Crystal record: K2TlPO4 (I-42m)

K2TlPO4 was built from Na2TlPO4 (I-42m; itself a constructed crystal) by replacing Na by K.

We optimised the atoms and lattice with plane-wave HSE06 in our DFT code, keeping the symmetry. We then ran mBJ (VASP) on the result. For comparison we relaxed it with r2SCAN (our DFT code) and the machine-learned potential SevenNet-l3i5+D3(BJ).

Computing times, on virtual CPUs of a shared AMD EPYC server
Method | k-points | One run
HSE06 (our DFT code) | 6×6×6 | 51 s on 4 CPUs
r2SCAN (our DFT code) | 6×6×6 | 42 s on 1 CPU
mBJ (VASP) | 6×6×6 | not given
HSEsol (our DFT code) | 3×3×3 | 37 s on 1 CPU
HSE06+BSE (VASP) | 6×6×6 | not given
SevenNet-l3i5+D3(BJ) | n/a | under 1 s on 1 CPU
One run is the wall time to compute the 8-atom cell from scratch, at fixed geometry with those k-points, plus any analysis of its bands, orbitals and charges, which differs between methods. Semilocal runs correct the energies, forces and stresses of HSEsol (our DFT code) for a coarse k-mesh, and a single run's time leaves them out. The time of a method with +BSE in its name includes its semilocal bands and screening, but not the run whose gap it borrows.

A machine-learned potential finds that this structure, once disturbed, distorts and gains at least 50 meV per atom. Spin-orbit coupling is left out of the properties listed below, though the crystal holds Tl. The formation energy's elemental references include orthorhombic P.

The crystal is tetragonal (I-42m). Its primitive cell in POSCAR format:
K2TlPO4
1.0
-3.1999 3.1999 3.5471
3.1999 -3.1999 3.5471
3.1999 3.1999 -3.5471
O K P Tl
4 2 1 1
Direct
0.5141 0.5141 0.28
0.4859 0.7659 0
0.2341 0.2341 0.72
0.7659 0.4859 0
0.75 0.25 0.5
0.25 0.75 0.5
0.5 0.5 0
0 0 0

At 0 K, HSE06 finds it unstable, with imaginary vibration at the zone centre (down to 75i cm⁻¹).

Property | HSE06 | r2SCAN | SevenNet-l3i5+D3(BJ) | mBJ
Band gap (eV) | 4.74 | 3.91 | n/a | 5.19
Formation energy (eV/atom) | −1.953 | −2.069 | −1.999 | n/a
Volume per atom (Å³) | 18.16 | 17.76 | 17.86 | n/a
Harmonic-mean electron mass (m_e) | n/a | 1.015 | n/a | 1.443
Highest TO phonon at Γ (cm⁻¹) | 992 | 975 | 935 | n/a

In HSE06 the gap is direct. Excitons were added by the Bethe-Salpeter equation (HSE06+BSE, in VASP), on r2SCAN bands moved rigidly to the gap of HSE06. In tests, such excitons' binding energies lay 10 to 90% above those of published calculations. The ions are held still. In a polar crystal their screening weakens the real binding, at times severalfold if it is well under 1 eV. The equation's k-mesh and limited bands can put its refractive index 5% off, or 10% near the absorption edge. HSE06's gap is often 1 to 3 eV too narrow in a wide-gap crystal, and about 1 eV in a thin film, which puts the excitons too low by as much, and an index up to 15% too high. In HSE06+BSE, the lowest direct exciton's binding energy is 1.22 eV, the lowest bright exciton's energy is 3.57 eV and the mean refractive index at 589 nm is 1.95. The binding energy counts from the smallest direct gap, and that exciton is bright.